Relaxed surfaces of TaVO5 (P4/n)

Miller indices refer to the conventional cell with roughly a = 6.5 Å, c = 4.1 Å. A slab's termination, or an adsorbate's site, needn't be the most stable one. Unless it was free, the lattice is the bulk crystal's, which may come from another functional.

A (001) slab (30 O, 6 Ta and 6 V atoms), relaxed in r2SCAN:
42
Lattice="6.7489 0 0 0 6.7489 0 0 0 28.8152" pbc="T T F"
O 5.062 5.062 7.236
Ta 5.062 5.062 8.944
O 5.048 0.313 9.248
O 5.076 3.061 9.248
O 3.061 5.048 9.248
O 0.313 5.076 9.248
V 5.062 1.687 10.218
V 1.687 5.062 10.218
O 3.595 1.7 11.143
O 6.528 1.674 11.143
O 1.674 3.595 11.143
O 1.7 6.528 11.143
O 5.062 5.062 11.367
Ta 1.687 1.687 11.629
Ta 5.062 5.062 13.142
O 5.043 0.289 13.432
O 1.687 1.687 13.4
O 5.08 3.086 13.432
O 3.086 5.043 13.432
O 0.289 5.08 13.432
V 5.062 1.687 14.408
V 1.687 5.062 14.408
O 3.663 1.706 15.384
O 6.46 1.669 15.384
O 1.669 3.663 15.384
O 5.062 5.062 15.415
O 1.706 6.46 15.384
Ta 1.687 1.687 15.673
Ta 5.062 5.062 17.186
O 1.687 1.687 17.448
O 5.049 0.221 17.673
O 5.075 3.154 17.673
O 3.154 5.049 17.673
O 0.221 5.075 17.673
V 5.062 1.687 18.597
V 1.687 5.062 18.597
O 3.687 1.701 19.567
O 6.436 1.673 19.567
O 1.673 3.687 19.567
O 1.701 6.436 19.567
Ta 1.687 1.687 19.872
O 1.687 1.687 21.579
